Relaxed point defects in GaMn2O6 (Pnnm)

Each is one defect in a periodic cell, named by the atoms that it adds and removes. Nearby atoms may have rearranged, and its site needn't be the most stable one. Unless it was free, the lattice is the bulk crystal's, which may come from another functional.

One O vacancy (Ga12Mn24O71, net moment 0.6 μB), relaxed in r2SCAN:
107
Lattice="0 8.909 0 0 -4.4545 -8.6213 -13.3173 0 0" pbc="T T T"
O -9.712 -3.498 -7.255
O -8.041 3.73 -7.265
O -5.291 -3.662 -7.203
O -0.908 -3.594 -7.186
Mn -2.208 -2.327 -7.186
Mn -11.116 -2.115 -7.195
O -12.417 -0.872 -7.183
O -3.564 -0.944 -7.181
O -8.058 -0.83 -7.202
O -5.244 0.76 -7.182
O -9.75 0.924 -7.177
O -0.924 0.864 -7.18
Mn -2.208 2.144 -7.179
Ga -6.636 2.212 -7.197
O -3.561 3.535 -7.182
O -12.395 3.568 -7.183
Ga -6.527 -2.1 -7.07
Mn -11.136 2.259 -7.135
O -1.406 -1.449 -5.752
O -10.211 -1.285 -5.756
O -7.567 1.359 -5.765
O -5.741 3.098 -5.767
O -10.21 3.163 -5.762
Mn -4.451 4.369 -5.756
Mn -8.854 4.562 -5.763
O -7.543 5.841 -5.792
O -3.096 5.757 -5.755
O -11.88 5.895 -5.762
Mn -4.398 -0.057 -5.726
Ga -0.016 -0.011 -5.741
Mn -8.863 0.085 -5.743
O -3.087 1.304 -5.745
O -11.906 1.427 -5.723
O -1.395 3.006 -5.75
Ga -13.295 4.459 -5.75
O -5.696 -1.324 -5.649
Mn -11.082 -2.13 -4.328
O -12.392 -0.871 -4.314
O -3.533 -0.914 -4.291
O -8.059 -0.77 -4.288
O -5.229 0.801 -4.296
O -9.727 0.949 -4.296
O -0.913 0.865 -4.301
Mn -2.202 2.145 -4.306
Ga -6.672 2.23 -4.341
Mn -11.082 2.324 -4.294
O -3.533 3.54 -4.331
O -12.392 3.583 -4.307
O -8.059 3.685 -4.333
O -5.229 5.256 -4.325
O -0.913 5.319 -4.32
O -9.727 5.403 -4.325
Mn -2.202 6.599 -4.315
Ga -6.672 6.685 -4.28
O -5.696 3.13 -2.972
O -5.741 -1.356 -2.854
O -1.395 -1.449 -2.872
O -10.21 -1.291 -2.86
Mn -4.451 -0.086 -2.865
Ga -13.295 0.004 -2.872
Mn -8.854 0.108 -2.858
O -3.096 1.302 -2.866
O -11.88 1.441 -2.859
O -1.406 3.006 -2.87
O -10.211 3.17 -2.865
Mn -4.398 4.397 -2.895
Ga -0.016 4.443 -2.881
Mn -8.863 4.54 -2.879
O -7.567 5.814 -2.857
O -3.087 5.759 -2.876
O -11.906 5.882 -2.899
O -7.543 1.387 -2.829
Ga -6.527 2.355 -1.551
Mn -11.136 6.714 -1.486
O -5.291 0.792 -1.418
O -0.908 0.861 -1.436
O -9.712 0.957 -1.367
Mn -2.208 2.128 -1.435
Mn -11.116 2.34 -1.426
O -3.564 3.51 -1.44
O -12.417 3.583 -1.439
O -8.058 3.625 -1.42
O -5.244 5.214 -1.439
O -0.924 5.318 -1.442
O -9.75 5.378 -1.444
Mn -2.208 6.599 -1.442
Ga -6.636 6.666 -1.424
O -12.395 8.022 -1.438
O -3.561 7.989 -1.439
O -8.041 8.185 -1.357
O -3.097 1.29 0
O -11.904 1.445 0
O -5.813 3.024 0
O -1.411 3.003 0
O -10.241 3.19 0
Mn -4.411 4.382 0
Mn -8.858 4.53 0
Ga -0.013 4.46 0
O -3.107 5.738 0
O -7.571 5.81 0
O -11.914 5.873 0
O -5.717 7.531 0
O -1.412 7.459 0
O -10.247 7.555 0
Mn -9.079 8.805 0
Mn -4.453 8.828 0
Ga -13.315 8.893 0
